Relaxed structures: Fm-3m CoSi2(110) on Im-3m Mo(110)

2 cells of CoSi2(110) on 6 of Mo(110), with [001] along [1-1-1]; the film is strained by +2.8% and +2.8% in the plane and −2.8% along its normal. The learned potential PET-MAD placed the film on the substrate, for up to three pairs of terminations. DFT then relaxed up to 6 Å on each side of the interface, with the rest of the substrate held and the rest of the film rigid, and the same atoms of each slab alone.

The interface (14 Co, 36 Mo and 28 Si atoms), relaxed in r2SCAN+rVV10:
78
Lattice="-5.4539 0 0 0 -7.713 0 0 0 38.4" pbc="T T F"
Mo -4.546 -6.425 7.202
Mo -1.819 -6.425 7.202
Mo -2.728 -3.854 7.202
Mo -0.001 -3.854 7.202
Mo -3.637 -1.283 7.202
Mo -0.91 -1.283 7.202
Mo -3.636 -5.142 9.322
Mo -0.909 -5.142 9.322
Mo -4.545 -2.571 9.322
Mo -1.818 -2.571 9.322
Mo -2.727 0 9.322
Mo 0 0 9.322
Mo -4.545 -6.428 11.548
Mo -1.818 -6.428 11.548
Mo -2.727 -3.857 11.548
Mo 0 -3.857 11.548
Mo -3.636 -1.286 11.548
Mo -0.909 -1.286 11.548
Mo -0.005 -7.711 13.776
Mo -3.636 -5.143 13.767
Mo -0.91 -5.14 13.77
Mo -4.545 -2.57 13.77
Mo -1.817 -2.573 13.776
Mo -2.728 0.001 13.769
Mo -4.545 -6.432 15.993
Mo -1.833 -6.42 15.993
Mo -5.441 -3.867 15.989
Mo -2.729 -3.849 15.996
Mo -3.64 -1.286 15.989
Mo -0.911 -1.286 15.986
Mo -2.694 -0.01 18.148
Mo -5.433 -7.692 18.224
Mo -0.887 -5.135 18.157
Mo -4.596 -2.556 18.161
Mo -1.841 -2.589 18.214
Mo -3.616 -5.136 18.277
Co -3.599 -6.962 20.363
Si -4.983 -5.06 20.415
Si -2.183 -5.049 20.418
Co -3.545 -3.176 20.357
Si -4.859 -1.231 20.424
Si -2.243 -1.201 20.416
Si -4.965 -6.987 22.225
Si -2.194 -6.99 22.205
Co -0.844 -5.066 22.235
Si -4.949 -3.14 22.205
Si -2.174 -3.142 22.221
Co -0.84 -1.206 22.192
Co -3.571 -6.996 24.05
Co -3.569 -3.129 24.046
Si -4.89 -1.207 24.039
Si -2.248 -1.205 24.037
Si -4.88 -5.062 24.055
Si -2.261 -5.064 24.054
Si -4.983 -6.992 25.873
Si -2.157 -6.992 25.873
Co -0.843 -5.064 25.874
Si -4.983 -3.135 25.873
Si -2.157 -3.136 25.873
Co -0.843 -1.207 25.874
Co -3.571 -6.994 27.689
Si -4.885 -5.064 27.68
Si -2.253 -5.064 27.68
Co -3.571 -3.138 27.689
Si -4.885 -1.208 27.68
Si -2.253 -1.207 27.68
Si -4.981 -6.992 29.511
Si -2.163 -6.992 29.515
Co -0.845 -5.066 29.53
Si -4.981 -3.136 29.511
Si -2.163 -3.135 29.515
Co -0.845 -1.21 29.53
Si -4.801 -5.06 31.233
Si -2.35 -5.059 31.23
Si -4.801 -1.204 31.233
Si -2.35 -1.203 31.23
Co -3.575 -6.989 31.268
Co -3.575 -3.133 31.268

The strained slab of Fm-3m CoSi2(110) alone (14 Co and 28 Si atoms), relaxed in r2SCAN+rVV10:
42
Lattice="-5.4539 0 0 0 -7.713 0 0 0 24" pbc="T T F"
Co -3.575 -6.991 6.533
Co -3.575 -3.134 6.533
Si -4.829 -5.063 6.624
Si -2.32 -5.063 6.624
Si -4.829 -1.206 6.624
Si -2.32 -1.206 6.624
Si -4.965 -6.991 8.345
Si -2.183 -6.991 8.344
Co -0.847 -5.063 8.323
Si -4.965 -3.135 8.345
Si -2.183 -3.135 8.344
Co -0.847 -1.207 8.323
Co -3.574 -6.992 10.173
Si -4.889 -5.063 10.178
Si -2.259 -5.063 10.179
Co -3.574 -3.135 10.173
Si -4.889 -1.207 10.178
Si -2.259 -1.207 10.179
Si -4.987 -6.991 12.001
Si -2.161 -6.992 12.001
Co -0.847 -5.063 12.001
Si -4.987 -3.135 12.001
Si -2.161 -3.135 12.001
Co -0.847 -1.207 12.001
Co -3.575 -6.994 13.817
Si -4.889 -5.064 13.807
Si -2.257 -5.063 13.808
Co -3.575 -3.137 13.817
Si -4.889 -1.207 13.807
Si -2.257 -1.207 13.808
Si -4.985 -6.992 15.639
Si -2.167 -6.992 15.643
Si -4.985 -3.135 15.639
Si -2.167 -3.135 15.643
Co -0.849 -5.066 15.658
Co -0.849 -1.209 15.658
Co -3.579 -6.989 17.396
Si -4.805 -5.06 17.36
Si -2.354 -5.059 17.358
Co -3.579 -3.132 17.396
Si -4.805 -1.203 17.36
Si -2.354 -1.202 17.358
